Relaxed point defects in Cu3Ir2Hf5AlSn4 (P1)

Each is one defect in a periodic cell, named by the atoms that it adds and removes. Nearby atoms may have rearranged, and its site needn't be the most stable one. Unless it was free, the lattice is the bulk crystal's, which may come from another functional.

One Cu vacancy (Al4Cu11Hf20Ir8Sn16), relaxed in r2SCAN:
59
Lattice="-8.8467 -7.4658 -0.0036 -3.8167 9.6297 5.2472 11.4211 -16.0594 -20.99" pbc="T T T"
Ir 2.56 -19.713 -18.884
Hf 10.099 -14.634 -18.92
Sn 3.814 -17.294 -18.634
Hf 1.285 -18.157 -17.081
Cu 2.509 -15.802 -16.811
Sn 3.831 -13.484 -16.484
Hf 6.39 -8.79 -16.01
Sn 7.643 -11.625 -15.469
Hf 1.283 -14.33 -14.965
Cu 2.547 -12.006 -14.646
Sn 3.804 -9.636 -14.47
Hf 5.046 -12.403 -13.861
Ir 6.344 -10.078 -13.635
Sn -1.255 -15.118 -13.398
Hf 1.303 -10.484 -12.856
Ir 2.589 -8.065 -12.608
Al 3.714 -5.754 -12.36
Hf 5.127 -8.386 -11.853
Sn -1.216 -11.343 -11.211
Hf 1.313 -6.643 -10.757
Cu 2.563 -4.303 -10.521
Sn 2.596 -9.445 -10.241
Hf -3.715 -12.285 -9.839
Cu -2.52 -9.874 -9.396
Sn -1.276 -7.493 -9.228
Hf -0.01 -10.255 -8.615
Ir 1.28 -7.933 -8.389
Sn 2.543 -5.514 -8.154
Hf -3.768 -8.339 -7.61
Ir -2.489 -5.914 -7.353
Al -1.292 -3.641 -7.078
Hf -0.005 -6.379 -6.589
Cu 1.23 -4.038 -6.312
Sn 2.536 -1.707 -5.986
Hf -3.845 -4.476 -5.548
Cu -2.492 -2.154 -5.274
Sn -2.505 -7.291 -4.987
Hf 0.003 -2.574 -4.464
Cu 1.267 -0.252 -4.15
Sn -6.344 -5.357 -4.015
Hf -5.085 -8.111 -3.373
Ir -3.789 -5.778 -3.152
Sn -2.542 -3.373 -2.905
Hf 0.017 1.271 -2.364
Ir -7.553 -3.769 -2.134
Al -6.356 -1.498 -1.871
Hf -5.075 -4.23 -1.345
Cu -3.84 -1.887 -1.067
Sn -2.504 0.437 -0.709
Hf -8.811 -2.35 -0.272
Cu -7.574 -0.007 -0.03
Sn -7.59 -5.164 0.263
Hf -5.075 -0.423 0.764
Cu -3.802 1.9 1.101
Sn -2.549 4.242 1.266
Hf -5.06 3.433 2.884
Ir -3.771 5.837 3.137
Al -11.414 0.652 3.402
Cu -12.636 2.144 5.218
